Relaxed point defects in Ga3S3As (Cmc21)

Each is one defect in a periodic cell, named by the atoms that it adds and removes. Nearby atoms may have rearranged, and its site needn't be the most stable one. Unless it was free, the lattice is the bulk crystal's, which may come from another functional.

One interstitial S atom (As8Ga24S25, charge -1, atomic moments summing to 0.7 μB), relaxed in r2SCAN+rVV10:
57
Lattice="-7.5481 0 6.2273 -7.5481 0 -6.2273 0 -13.2075 0" pbc="T T T"
S -5.986 -1.705 -4
S -7.627 -12.091 -3.905
S -5.711 -8.876 -3.885
S -9.566 -8.77 -3.866
As -7.506 -5.436 -3.886
S -9.357 -2.15 -3.949
Ga -5.827 -11.062 -3.154
Ga -7.611 -7.767 -3.239
Ga -9.327 -10.955 -3.126
S -3.775 -6.531 -3.065
Ga -9.539 -4.3 -3.072
Ga -5.358 -4.874 -2.904
As -3.773 -1.154 -0.961
S -7.472 -1.058 -0.961
As -11.321 -1.087 -0.897
S -13.276 -10.964 -0.781
S -9.361 -10.965 -0.782
S -5.748 -11.008 -0.79
S -1.795 -11.012 -0.787
As -7.565 -7.698 -0.806
S -13.16 -4.249 -0.743
S -9.476 -4.247 -0.747
S -11.318 -7.625 -0.625
S -5.578 -4.425 -0.636
S -1.962 -4.425 -0.638
S -3.771 -7.692 -0.522
Ga -3.773 -12.055 -0.201
Ga -11.319 -11.999 -0.13
Ga -7.602 -5.357 -0.088
Ga -5.787 -2.159 -0.079
Ga -1.756 -2.159 -0.083
Ga -5.583 -8.855 0.016
Ga -1.959 -8.857 0.018
Ga -13.075 -8.803 0.015
Ga -9.562 -8.806 0.02
Ga -13.41 -1.98 0.029
Ga -9.231 -1.979 0.025
As -3.773 -12.034 2.231
S -11.319 -3.756 2.218
S -9.114 -1.704 2.226
As -11.321 -12.058 2.287
S -7.469 -12.096 2.326
S -9.385 -8.878 2.348
As -7.585 -5.438 2.341
S -5.743 -2.149 2.282
S -5.528 -8.775 2.358
S -3.776 -5.439 2.476
Ga -11.325 -1.314 2.789
Ga -3.775 -1.145 2.921
Ga -7.482 -7.769 2.987
Ga -9.266 -11.065 3.077
Ga -5.767 -10.959 3.103
Ga -5.556 -4.298 3.159
Ga -9.734 -4.877 3.323
S -7.619 -1.06 5.264
As -7.526 -7.698 5.421
Ga -7.486 -5.358 6.14

One interstitial As atom (As9Ga24S24, charge +1), relaxed in r2SCAN+rVV10:
57
Lattice="-7.5481 0 6.2273 -7.5481 0 -6.2273 0 -13.2075 0" pbc="T T T"
S -7.552 -12.15 -3.859
As -7.507 -5.489 -3.937
S -9.348 -2.248 -3.873
S -5.715 -2.186 -3.886
S -9.497 -8.856 -3.845
S -5.583 -8.836 -3.843
Ga -7.539 -7.816 -3.234
Ga -5.5 -4.368 -3.167
Ga -9.284 -11.043 -3.067
Ga -5.804 -11.035 -3.112
Ga -9.429 -4.385 -3.005
S -1.767 -4.217 -0.894
S -5.756 -11.068 -0.757
S -1.744 -11.116 -0.753
As -7.563 -7.733 -0.809
S -5.668 -4.279 -0.849
As -11.294 -1.132 -0.822
As -3.749 -1.13 -0.819
S -13.284 -11.015 -0.738
S -9.334 -11.006 -0.727
S -3.755 -7.985 -0.729
S -11.314 -7.697 -0.673
S -13.101 -4.387 -0.712
S -9.472 -4.346 -0.691
S -7.52 -0.982 -0.736
Ga -11.309 -12.018 -0.125
Ga -3.758 -12.023 -0.126
Ga -7.51 -5.401 -0.129
Ga -13.055 -8.839 0.032
Ga -9.57 -8.831 0.046
Ga -13.312 -2.192 0.006
Ga -9.246 -2.13 -0.003
Ga -5.8 -2.143 -0.012
Ga -1.68 -2.07 0.014
Ga -1.875 -8.954 0.073
Ga -5.661 -8.93 0.067
As -3.257 -5.986 0.52
As -11.311 -12.067 2.299
S -7.524 -12.131 2.346
As -3.762 -12.084 2.302
As -7.498 -5.5 2.285
S -5.685 -2.262 2.34
S -9.31 -2.157 2.338
S -9.51 -8.837 2.395
S -5.58 -8.839 2.373
S -11.281 -5.547 2.439
S -3.706 -5.704 2.853
Ga -7.552 -7.825 2.994
Ga -9.524 -4.35 2.987
Ga -11.297 -1.182 2.977
Ga -3.753 -1.198 2.99
Ga -9.272 -11.04 3.129
Ga -5.787 -11.043 3.151
Ga -5.55 -4.396 3.192
As -7.519 -7.766 5.414
S -7.467 -0.998 5.494
Ga -7.545 -5.449 6.114

One interstitial As atom (As9Ga24S24, charge +3), relaxed in r2SCAN+rVV10:
57
Lattice="-7.5481 0 6.2273 -7.5481 0 -6.2273 0 -13.2075 0" pbc="T T T"
S -7.509 -11.825 -4.001
S -9.532 -8.848 -3.876
S -5.531 -8.821 -3.875
As -7.566 -5.554 -3.941
S -9.689 -2.495 -3.908
S -5.467 -2.433 -3.897
As -7.563 -1.025 -3.723
Ga -7.537 -7.891 -3.247
Ga -9.426 -10.97 -3.024
Ga -5.612 -10.941 -3.019
Ga -9.636 -4.724 -3.006
Ga -5.518 -4.688 -2.989
S -7.557 -1.175 -0.877
S -13.282 -11.063 -0.764
S -1.782 -11.076 -0.761
S -11.284 -7.78 -0.772
As -7.532 -7.843 -0.826
S -3.767 -7.778 -0.779
S -13.142 -4.49 -0.819
S -1.973 -4.51 -0.829
As -11.331 -1.165 -0.847
As -3.782 -1.171 -0.846
S -9.318 -11.098 -0.738
S -5.743 -11.085 -0.738
S -9.545 -4.517 -0.714
S -5.566 -4.508 -0.701
Ga -11.328 -12.037 -0.143
Ga -3.743 -12.043 -0.142
Ga -7.556 -5.539 -0.113
Ga -9.335 -2.313 -0.072
Ga -5.783 -2.303 -0.057
Ga -13.037 -8.868 -0.004
Ga -9.55 -8.876 0.032
Ga -5.504 -8.863 0.029
Ga -2.022 -8.88 -0.007
Ga -13.208 -2.391 -0.019
Ga -1.922 -2.416 -0.013
S -0.024 -1.123 -0.018
As -11.273 -12.11 2.277
As -3.783 -12.125 2.277
S -11.323 -5.593 2.282
As -7.565 -5.578 2.288
S -3.847 -5.645 2.306
S -9.262 -2.28 2.292
S -5.868 -2.271 2.304
S -7.526 -12.258 2.432
S -9.508 -8.885 2.369
S -5.558 -8.877 2.366
Ga -7.536 -7.891 2.993
Ga -9.569 -4.487 3.043
Ga -11.135 -1.189 2.982
Ga -3.973 -1.206 2.979
Ga -9.243 -11.053 3.118
Ga -5.809 -11.047 3.115
Ga -5.566 -4.477 3.051
As -7.532 -7.839 5.416
Ga -7.554 -5.523 6.075

One interstitial As atom (As9Ga24S24, charge -1), loosely relaxed in r2SCAN+rVV10:
57
Lattice="-7.5481 0 6.2273 -7.5481 0 -6.2273 0 -13.2075 0" pbc="T T T"
S -5.715 -8.965 -3.881
S -7.639 -12.22 -3.804
S -9.552 -8.853 -3.759
As -7.351 -5.499 -3.847
S -9.24 -2.14 -3.843
S -5.752 -2.13 -3.801
Ga -7.596 -7.823 -3.198
Ga -5.865 -11.125 -3.094
Ga -9.331 -11.031 -3.056
Ga -9.311 -4.295 -3.006
Ga -5.117 -5.122 -2.825
S -3.839 -6.915 -2.202
As -7.592 -7.752 -0.773
As -11.24 -1.168 -0.76
As -3.698 -1.136 -0.806
S -13.313 -11.086 -0.698
S -5.78 -11.067 -0.736
S -9.379 -10.995 -0.715
S -1.875 -10.919 -0.73
S -11.418 -7.697 -0.653
S -13.091 -4.351 -0.712
S -1.868 -4.356 -0.727
S -9.315 -4.303 -0.692
S -7.458 -1.012 -0.69
S -5.499 -4.362 -0.621
Ga -11.316 -12.054 -0.076
Ga -3.788 -12.033 -0.101
Ga -14.999 -5.409 -0.064
Ga -13.143 -8.893 0.022
Ga -9.626 -8.797 0.002
As -3.934 -7.244 -0.019
Ga -7.436 -5.431 -0.038
Ga -5.725 -2.162 0.03
Ga -1.655 -2.157 0.032
Ga -5.622 -8.91 0.1
Ga -2.093 -8.755 0.111
Ga -9.179 -2.124 0.137
Ga -13.28 -2.159 0.173
S -11.141 -4.741 1.842
As -11.339 -12.102 2.343
As -3.804 -12.095 2.336
S -9.487 -8.864 2.339
S -7.594 -12.183 2.441
As -7.429 -5.485 2.379
S -5.653 -2.222 2.39
S -5.667 -8.91 2.476
S -9.172 -2.019 2.462
S -3.552 -5.447 2.615
Ga -11.316 -1.259 2.97
Ga -3.697 -1.21 3.037
Ga -9.329 -11.019 3.144
Ga -7.584 -7.813 3.067
Ga -9.407 -4.273 3.138
Ga -5.847 -11.083 3.197
Ga -5.404 -4.388 3.195
As -7.59 -7.746 5.481
S -7.45 -1.086 5.479

One interstitial As atom (As9Ga24S24, charge -3), relaxed in r2SCAN+rVV10:
57
Lattice="-7.5481 0 6.2273 -7.5481 0 -6.2273 0 -13.2075 0" pbc="T T T"
As -7.294 -5.487 -4.19
S -7.543 -12.073 -3.772
S -9.48 -8.791 -3.831
S -5.565 -8.842 -3.836
S -9.331 -2.269 -3.755
Ga -9.521 -4.591 -3.688
S -5.767 -2.015 -3.642
Ga -7.479 -7.787 -3.144
Ga -3.777 -1.106 -3.072
Ga -9.313 -10.966 -3.035
Ga -5.787 -10.977 -2.997
Ga -5.637 -4.225 -2.956
Ga -11.323 -1.376 -3.004
S -13.007 -5.537 -1.611
S -9.66 -5.53 -1.606
As -11.332 -4.12 -0.888
S -3.77 -7.907 -0.812
S -13.319 -11.059 -0.696
S -9.313 -11.055 -0.697
S -5.744 -11.085 -0.661
S -1.807 -11.094 -0.671
As -7.469 -7.616 -0.738
S -6.075 -4.217 -0.689
S -1.475 -4.217 -0.685
As -3.779 -1.155 -0.66
S -11.324 -7.952 -0.645
As -11.326 -1.098 -0.609
S -7.598 -0.802 -0.491
Ga -14.309 -4.416 -0.122
Ga -8.33 -4.447 -0.112
Ga -11.315 -11.966 -0.049
Ga -3.776 -12.044 0.014
Ga -13.227 -8.858 0.031
Ga -9.415 -8.851 0.021
Ga -5.583 -8.861 0.016
Ga -1.962 -8.876 0.017
Ga -5.889 -2.052 0.104
Ga -1.67 -2.053 0.109
Ga -13.43 -2.158 0.207
Ga -9.232 -2.188 0.218
S -3.771 -5.361 1.485
As -7.788 -5.489 2.051
As -3.764 -12.149 2.438
As -11.318 -12.019 2.392
S -9.517 -8.844 2.384
S -5.607 -8.789 2.395
S -7.533 -12.078 2.458
Ga -5.561 -4.586 2.543
S -5.768 -2.267 2.471
S -9.334 -2.02 2.591
S -11.32 -5.346 2.833
Ga -7.607 -7.788 3.092
Ga -9.295 -10.983 3.22
Ga -5.763 -10.965 3.193
Ga -9.455 -4.229 3.277
As -7.629 -7.629 5.503
S -7.524 -0.784 5.736

One interstitial As atom (As9Ga24S24, charge +2, atomic moments summing to 0.5 μB), loosely relaxed in r2SCAN+rVV10:
57
Lattice="-7.5481 0 6.2273 -7.5481 0 -6.2273 0 -13.2075 0" pbc="T T T"
S -7.538 -11.482 -4.138
S -9.591 -8.745 -3.885
S -5.49 -8.745 -3.887
As -7.556 -5.562 -3.917
As -7.589 -0.538 -3.918
S -9.614 -2.545 -3.849
S -5.509 -2.516 -3.841
Ga -7.54 -7.883 -3.26
Ga -9.493 -10.876 -3.051
Ga -5.581 -10.879 -3.058
Ga -9.663 -4.725 -3.035
Ga -5.462 -4.7 -3.033
S -13.254 -11.062 -0.773
S -9.325 -11.096 -0.772
S -5.744 -11.095 -0.779
S -1.813 -11.072 -0.769
S -11.276 -7.786 -0.79
As -7.535 -7.846 -0.833
S -3.784 -7.79 -0.793
S -13.164 -4.463 -0.8
S -1.943 -4.481 -0.803
As -11.331 -1.205 -0.824
S -7.561 -1.174 -0.807
As -3.775 -1.205 -0.827
S -9.543 -4.535 -0.716
S -5.564 -4.522 -0.713
Ga -11.314 -12.079 -0.147
Ga -3.759 -12.08 -0.145
Ga -7.55 -5.532 -0.123
Ga -9.309 -2.33 -0.051
Ga -13.033 -8.861 -0.016
Ga -9.549 -8.887 0.022
Ga -5.516 -8.884 0.012
Ga -2.031 -8.871 -0.012
Ga -5.803 -2.316 -0.05
Ga -13.222 -2.376 0.083
Ga -1.897 -2.394 0.077
As -11.299 -12.175 2.277
As -3.774 -12.177 2.278
S -5.576 -8.928 2.346
As -7.554 -5.593 2.287
S -9.282 -2.317 2.322
S -5.831 -2.306 2.324
S -7.534 -12.303 2.441
S -9.497 -8.934 2.354
S -3.873 -5.753 2.381
S -11.262 -5.737 2.375
Ga -7.536 -7.907 2.983
Ga -11.209 -1.292 2.989
Ga -3.896 -1.294 2.991
Ga -9.264 -11.108 3.109
Ga -5.805 -11.101 3.104
Ga -9.566 -4.512 3.06
Ga -5.55 -4.501 3.063
As -7.535 -7.835 5.407
Ga -7.549 -5.519 6.105
S -7.566 -1.03 6.176

One interstitial As atom (As9Ga24S24, charge -2, atomic moments summing to 0.5 μB), loosely relaxed in r2SCAN+rVV10:
57
Lattice="-7.5481 0 6.2273 -7.5481 0 -6.2273 0 -13.2075 0" pbc="T T T"
S -5.709 -8.962 -3.874
As -7.315 -5.474 -3.885
S -7.64 -12.214 -3.795
S -9.54 -8.842 -3.764
S -5.746 -2.198 -3.784
S -9.246 -2.129 -3.835
Ga -7.591 -7.791 -3.212
Ga -5.866 -11.12 -3.083
Ga -9.334 -11.01 -3.061
Ga -9.273 -4.294 -3.01
Ga -5.116 -5.043 -2.837
S -3.864 -6.874 -2.193
As -7.612 -7.754 -0.772
As -11.251 -1.177 -0.754
As -3.71 -1.144 -0.801
S -13.323 -11.104 -0.695
S -5.789 -11.087 -0.73
S -9.386 -10.999 -0.716
S -1.891 -10.939 -0.74
S -1.867 -4.351 -0.725
S -13.051 -4.326 -0.727
S -9.293 -4.305 -0.695
S -7.474 -1.013 -0.681
S -11.434 -7.708 -0.642
S -5.484 -4.332 -0.604
Ga -11.316 -12.066 -0.088
Ga -3.788 -12.05 -0.109
Ga -13.164 -8.902 0.025
Ga -9.633 -8.812 0.001
As -3.95 -7.241 -0.014
Ga -7.406 -5.438 -0.017
Ga -5.732 -2.154 0.039
Ga -1.664 -2.164 0.043
Ga -5.64 -8.911 0.098
Ga -2.103 -8.758 0.096
Ga -9.19 -2.135 0.146
Ga -13.273 -2.182 0.179
S -11.095 -4.764 1.833
As -11.355 -12.119 2.337
As -3.792 -12.083 2.331
S -9.535 -8.91 2.339
As -7.393 -5.475 2.411
S -5.65 -2.194 2.394
S -7.587 -12.193 2.451
S -5.687 -8.914 2.477
S -9.178 -2.01 2.472
S -3.522 -5.431 2.612
Ga -7.633 -7.82 3.046
Ga -11.33 -1.263 2.976
Ga -3.701 -1.185 3.042
Ga -9.346 -11.049 3.14
Ga -9.38 -4.27 3.142
Ga -5.84 -11.083 3.199
Ga -5.377 -4.357 3.172
As -7.61 -7.768 5.476
S -7.449 -1.085 5.515
Ga -7.418 -5.421 6.097

One interstitial As atom (As9Ga24S24, charge -4, atomic moments summing to 0.6 μB), loosely relaxed in r2SCAN+rVV10:
57
Lattice="-7.5481 0 6.2273 -7.5481 0 -6.2273 0 -13.2075 0" pbc="T T T"
As -7.274 -5.564 -4.228
S -9.488 -8.772 -3.84
S -5.602 -8.848 -3.825
S -9.313 -2.348 -3.78
S -7.57 -12.061 -3.745
Ga -9.478 -4.675 -3.74
S -5.749 -2.026 -3.677
Ga -9.391 -10.965 -3.072
Ga -7.513 -7.785 -3.096
Ga -3.775 -1.098 -3.076
Ga -5.81 -10.974 -2.971
Ga -5.66 -4.236 -3.003
Ga -11.324 -2.128 -2.661
S -13 -5.452 -1.624
S -9.634 -5.521 -1.635
As -11.402 -3.941 -0.897
S -3.768 -7.915 -0.834
S -13.29 -11.019 -0.697
S -9.294 -10.99 -0.709
As -7.46 -7.596 -0.699
S -6.051 -4.211 -0.731
S -1.568 -4.218 -0.745
As -3.759 -1.09 -0.654
S -5.721 -11.076 -0.64
S -1.798 -11.074 -0.639
S -11.327 -7.879 -0.581
As -11.294 -0.944 -0.557
S -7.543 -0.781 -0.495
Ga -8.33 -4.381 -0.178
Ga -14.399 -4.391 -0.141
Ga -11.28 -11.851 -0.018
Ga -5.582 -8.854 0.027
Ga -1.953 -8.85 0.02
Ga -13.223 -8.83 0.044
Ga -9.412 -8.808 0.034
Ga -3.761 -11.995 0.128
Ga -1.674 -2.054 0.083
Ga -5.839 -2.049 0.085
Ga -13.372 -2.181 0.167
Ga -9.224 -2.12 0.209
S -3.787 -5.408 1.477
As -7.844 -5.529 1.993
As -11.315 -11.993 2.425
S -9.511 -8.845 2.394
S -5.61 -8.752 2.395
S -5.782 -2.328 2.446
As -3.77 -12.264 2.516
S -7.508 -12.038 2.485
Ga -5.637 -4.651 2.463
S -9.329 -2.01 2.579
S -11.339 -5.322 2.673
Ga -7.608 -7.789 3.103
Ga -5.683 -10.952 3.168
Ga -9.477 -4.229 3.22
Ga -9.277 -10.972 3.259
As -7.617 -7.603 5.51
S -7.507 -0.807 5.717

One interstitial Ga atom (As8Ga25S24, charge +3), loosely relaxed in r2SCAN+rVV10:
57
Lattice="-7.5481 0 6.2273 -7.5481 0 -6.2273 0 -13.2075 0" pbc="T T T"
As -7.549 -5.519 -3.971
S -7.549 -12.118 -3.878
S -9.503 -8.86 -3.899
S -5.595 -8.859 -3.901
S -9.38 -2.243 -3.906
S -5.722 -2.244 -3.904
Ga -7.549 -7.847 -3.251
Ga -9.422 -10.982 -3.055
Ga -5.673 -10.981 -3.057
Ga -9.561 -4.547 -3.076
Ga -5.537 -4.547 -3.074
Ga -7.55 -1.037 -3.038
As -11.345 -1.118 -0.854
As -3.749 -1.118 -0.854
S -13.308 -11.01 -0.783
S -9.34 -11.035 -0.758
S -5.749 -11.033 -0.76
S -1.783 -11.011 -0.783
As -7.546 -7.774 -0.835
S -11.314 -7.706 -0.782
S -3.775 -7.706 -0.781
S -13.126 -4.398 -0.792
S -9.522 -4.446 -0.768
S -5.571 -4.445 -0.766
S -1.964 -4.397 -0.793
S -7.548 -1.116 -0.743
Ga -11.346 -11.983 -0.17
Ga -3.745 -11.984 -0.169
Ga -13.379 -2.223 -0.151
Ga -7.547 -5.47 -0.123
Ga -1.715 -2.222 -0.149
Ga -13.061 -8.817 -0.034
Ga -9.575 -8.807 0.002
Ga -5.515 -8.806 0
Ga -2.028 -8.818 -0.031
Ga -9.425 -2.295 -0.016
Ga -5.671 -2.294 -0.014
As -11.286 -12.065 2.252
S -7.548 -12.148 2.347
As -3.81 -12.064 2.253
S -9.529 -8.813 2.34
S -5.57 -8.811 2.339
S -11.325 -5.477 2.255
As -7.55 -5.494 2.284
S -3.776 -5.475 2.253
S -9.335 -2.217 2.297
S -5.767 -2.215 2.299
Ga -7.55 -7.827 2.964
Ga -11.246 -1.145 2.961
Ga -3.854 -1.144 2.96
Ga -9.263 -10.984 3.096
Ga -5.832 -10.982 3.095
Ga -9.567 -4.431 3.086
Ga -5.531 -4.429 3.086
As -7.545 -7.766 5.387
S -7.547 -0.975 5.542
Ga -7.545 -5.447 6.047

One interstitial Ga atom (As8Ga25S24, charge +1), relaxed in r2SCAN+rVV10:
57
Lattice="-7.5481 0 6.2273 -7.5481 0 -6.2273 0 -13.2075 0" pbc="T T T"
S -7.528 -11.911 -3.994
As -7.509 -5.472 -3.969
S -9.394 -2.303 -3.984
S -5.544 -8.767 -3.919
S -9.54 -8.698 -3.946
S -5.745 -2.224 -3.864
Ga -7.525 -7.789 -3.283
Ga -9.396 -10.841 -3.191
Ga -5.478 -4.426 -3.151
Ga -5.699 -10.922 -3.13
Ga -9.554 -4.483 -3.14
Ga -8.623 -0.268 -2.366
As -7.55 -7.765 -0.857
As -3.722 -1.14 -0.86
S -13.28 -11.017 -0.792
S -9.369 -10.959 -0.84
S -5.756 -11.016 -0.813
S -1.822 -10.999 -0.785
S -11.33 -7.684 -0.79
S -3.802 -7.706 -0.821
S -5.505 -4.494 -0.804
S -13.093 -4.429 -0.76
S -9.461 -4.418 -0.795
S -1.939 -4.43 -0.801
As -11.282 -1.168 -0.826
S -7.424 -1.166 -0.481
Ga -11.311 -12.021 -0.182
Ga -3.785 -12.017 -0.172
Ga -7.502 -5.449 -0.159
Ga -2.037 -8.79 -0.072
Ga -1.686 -2.233 -0.126
Ga -13.064 -8.822 -0.044
Ga -9.586 -8.781 -0.01
Ga -5.529 -8.821 -0.027
Ga -5.592 -2.372 0.037
Ga -13.309 -2.243 0.002
Ga -9.312 -2.285 0.067
As -11.302 -12.082 2.249
As -3.796 -12.064 2.249
S -7.562 -12.132 2.349
S -9.52 -8.811 2.331
S -5.572 -8.826 2.312
S -3.76 -5.576 2.338
S -11.293 -5.534 2.29
As -7.512 -5.481 2.264
S -5.694 -2.272 2.349
S -9.35 -2.237 2.376
Ga -7.539 -7.81 2.934
Ga -11.326 -1.203 2.951
Ga -3.762 -1.191 2.977
Ga -9.295 -10.993 3.093
Ga -5.82 -11 3.087
Ga -5.483 -4.454 3.133
Ga -9.551 -4.45 3.087
As -7.539 -7.761 5.358
S -7.48 -1.077 5.473
Ga -7.519 -5.442 6.058

One interstitial Ga atom (As8Ga25S24, charge +2, atomic moments summing to 0.7 μB), relaxed in r2SCAN+rVV10:
57
Lattice="-7.5481 0 6.2273 -7.5481 0 -6.2273 0 -13.2075 0" pbc="T T T"
S -7.526 -11.868 -3.985
As -7.555 -5.493 -3.97
S -9.521 -2.348 -3.966
S -9.54 -8.773 -3.904
S -5.54 -8.759 -3.905
S -5.624 -2.301 -3.94
Ga -7.543 -7.819 -3.276
Ga -9.401 -10.913 -3.094
Ga -5.668 -10.896 -3.086
Ga -9.61 -4.558 -3.104
Ga -5.512 -4.53 -3.102
Ga -7.588 -0.928 -3.043
As -7.543 -7.776 -0.851
As -11.327 -1.133 -0.851
As -3.767 -1.132 -0.852
S -13.288 -11.006 -0.783
S -9.34 -11.023 -0.786
S -5.742 -11.02 -0.782
S -1.793 -11.011 -0.782
S -11.303 -7.713 -0.801
S -3.777 -7.715 -0.799
S -13.121 -4.426 -0.789
S -9.517 -4.436 -0.777
S -5.576 -4.438 -0.775
S -1.978 -4.435 -0.799
S -7.538 -1.075 -0.568
Ga -11.328 -12.001 -0.169
Ga -3.755 -12.002 -0.167
Ga -7.548 -5.465 -0.144
Ga -1.755 -2.261 -0.122
Ga -13.346 -2.249 -0.109
Ga -13.052 -8.811 -0.034
Ga -9.568 -8.815 -0.007
Ga -5.516 -8.811 -0.006
Ga -2.028 -8.816 -0.033
Ga -9.382 -2.284 0.005
Ga -5.703 -2.288 0.016
As -11.294 -12.067 2.256
As -3.787 -12.074 2.258
S -9.52 -8.825 2.332
S -5.569 -8.821 2.332
S -11.313 -5.563 2.3
S -3.815 -5.591 2.312
As -7.555 -5.499 2.269
S -9.331 -2.244 2.33
S -5.78 -2.246 2.341
S -7.54 -12.151 2.362
Ga -7.546 -7.825 2.952
Ga -11.25 -1.168 2.96
Ga -3.858 -1.176 2.961
Ga -9.269 -10.998 3.097
Ga -5.81 -10.995 3.096
Ga -9.578 -4.451 3.084
Ga -5.532 -4.454 3.093
As -7.542 -7.77 5.377
S -7.553 -1.031 5.6
Ga -7.549 -5.45 6.049

S in place of one Ga atom (As8Ga23S25, charge +1), relaxed in r2SCAN+rVV10:
56
Lattice="-7.5481 0 6.2273 -7.5481 0 -6.2273 0 -13.2075 0" pbc="T T T"
S -7.538 -12.039 -3.863
As -7.547 -5.45 -3.891
S -9.353 -2.204 -3.871
S -5.758 -2.21 -3.857
S -9.536 -8.8 -3.841
S -5.559 -8.642 -3.524
Ga -7.598 -7.757 -3.172
Ga -9.319 -10.992 -3.11
Ga -5.822 -10.892 -3.066
Ga -9.565 -4.372 -3.091
Ga -5.515 -4.39 -3.081
S -13.41 -11.134 -0.973
S -1.789 -11.055 -0.797
S -9.483 -10.947 -0.763
As -7.598 -7.706 -0.756
As -3.763 -1.171 -0.836
As -11.318 -1.145 -0.819
S -7.532 -1.098 -0.759
S -5.732 -11.008 -0.731
S -11.523 -7.678 -0.695
S -3.677 -7.688 -0.697
S -13.077 -4.396 -0.729
S -9.502 -4.38 -0.735
S -5.558 -4.417 -0.729
S -1.925 -4.434 -0.731
Ga -3.759 -12.056 -0.16
Ga -11.448 -12.025 -0.17
Ga -7.541 -5.373 -0.087
S -13.009 -8.825 0.009
Ga -5.489 -8.813 -0.028
Ga -13.331 -2.206 0.031
Ga -9.284 -2.181 0.028
Ga -5.791 -2.217 0.008
Ga -1.732 -2.22 0.008
Ga -1.997 -8.918 0.059
Ga -9.568 -8.822 0.098
S -7.632 -12.137 2.217
As -3.759 -12.099 2.257
As -11.403 -12.03 2.268
S -5.555 -8.853 2.329
As -7.531 -5.455 2.345
S -9.531 -8.779 2.418
S -11.312 -5.52 2.41
S -9.366 -2.192 2.37
S -5.74 -2.217 2.358
S -3.759 -5.556 2.459
Ga -7.483 -7.814 2.92
Ga -5.837 -11.096 2.957
Ga -11.347 -1.168 2.966
Ga -3.774 -1.205 2.979
Ga -9.337 -11.029 3.071
Ga -9.569 -4.382 3.144
Ga -5.499 -4.385 3.145
As -7.473 -7.771 5.412
S -7.53 -1.108 5.475
Ga -7.479 -5.377 6.153

As in place of one S atom (As9Ga24S23, charge -1), relaxed in r2SCAN+rVV10:
56
Lattice="-7.5481 0 6.2273 -7.5481 0 -6.2273 0 -13.2075 0" pbc="T T T"
S -9.525 -8.817 -3.866
As -7.581 -5.474 -3.922
S -9.375 -2.199 -3.869
S -5.735 -2.229 -3.87
S -7.558 -12.152 -3.791
As -5.314 -8.666 -3.758
Ga -7.491 -7.852 -3.274
Ga -9.303 -10.998 -3.105
Ga -5.833 -10.912 -3.115
Ga -9.576 -4.385 -3.109
Ga -5.549 -4.421 -3.115
S -11.318 -7.723 -0.874
S -13.295 -11.004 -0.778
S -9.377 -10.995 -0.75
S -1.824 -11.006 -0.769
As -7.566 -7.753 -0.819
S -9.517 -4.399 -0.756
S -5.593 -4.409 -0.76
S -1.967 -4.398 -0.757
As -11.323 -1.138 -0.812
As -3.773 -1.143 -0.817
S -5.755 -11.03 -0.719
S -3.778 -7.692 -0.679
S -13.142 -4.406 -0.749
S -7.545 -1.097 -0.731
Ga -11.344 -12.005 -0.12
Ga -3.787 -12.013 -0.128
Ga -7.557 -5.441 -0.13
Ga -9.599 -8.786 -0.009
Ga -5.546 -8.837 0.011
Ga -2.011 -8.817 0.021
Ga -13.343 -2.22 0.012
Ga -9.298 -2.217 0.004
Ga -5.794 -2.223 0.004
Ga -1.754 -2.214 0.01
Ga -13.032 -8.808 0.074
As -11.367 -12.097 2.306
As -3.784 -12.069 2.299
As -7.551 -5.474 2.299
S -7.569 -12.115 2.378
S -9.516 -8.809 2.351
S -5.584 -8.817 2.358
S -11.318 -5.507 2.373
S -3.786 -5.496 2.373
S -9.349 -2.216 2.353
S -5.75 -2.212 2.356
Ga -7.55 -7.809 2.986
Ga -11.316 -1.203 2.976
Ga -3.79 -1.182 2.986
Ga -9.341 -11.013 3.103
Ga -5.81 -11.001 3.124
Ga -9.566 -4.398 3.125
Ga -5.537 -4.396 3.132
As -7.532 -7.767 5.404
S -7.547 -1.095 5.503
Ga -7.56 -5.446 6.106

As in place of one Ga atom (As9Ga23S24, charge +2), relaxed in r2SCAN+rVV10:
56
Lattice="-7.5481 0 6.2273 -7.5481 0 -6.2273 0 -13.2075 0" pbc="T T T"
As -7.546 -5.479 -3.955
S -9.522 -8.804 -3.869
S -5.576 -8.804 -3.87
S -9.344 -2.212 -3.865
S -5.751 -2.214 -3.865
S -7.55 -12.133 -3.844
Ga -7.549 -7.805 -3.309
Ga -9.559 -4.397 -3.183
Ga -5.531 -4.399 -3.187
Ga -9.289 -10.998 -3.114
Ga -5.808 -10.999 -3.114
S -9.33 -10.973 -0.755
S -5.762 -10.972 -0.755
As -7.548 -7.789 -0.819
S -13.126 -4.387 -0.772
S -1.96 -4.385 -0.774
As -11.313 -1.152 -0.813
As -3.775 -1.153 -0.812
S -7.544 -1.128 -0.795
S -13.28 -11.01 -0.742
S -1.812 -11.01 -0.741
S -11.335 -7.653 -0.725
S -3.758 -7.654 -0.723
S -9.47 -4.443 -0.72
S -5.619 -4.445 -0.718
Ga -11.299 -12.006 -0.122
Ga -3.793 -12.007 -0.121
As -7.545 -5.434 -0.113
Ga -13.069 -8.819 -0.003
Ga -2.021 -8.82 -0.002
Ga -13.359 -2.191 0.004
Ga -1.727 -2.189 0.003
Ga -9.653 -8.822 0.052
Ga -5.442 -8.821 0.05
Ga -5.8 -2.153 0.063
Ga -9.287 -2.148 0.065
As -11.327 -12.065 2.303
As -3.77 -12.065 2.303
As -7.547 -5.497 2.336
S -7.549 -12.12 2.367
S -9.542 -8.821 2.381
S -5.556 -8.822 2.381
S -11.319 -5.548 2.408
S -3.772 -5.548 2.41
S -9.34 -2.184 2.388
S -5.756 -2.188 2.387
Ga -7.548 -7.895 2.967
Ga -11.342 -1.177 2.987
Ga -3.755 -1.177 2.986
Ga -9.299 -11.03 3.144
Ga -5.798 -11.031 3.143
Ga -5.473 -4.351 3.116
Ga -9.617 -4.349 3.115
As -7.546 -7.743 5.392
S -7.543 -1.052 5.492
Ga -7.544 -5.418 6.062
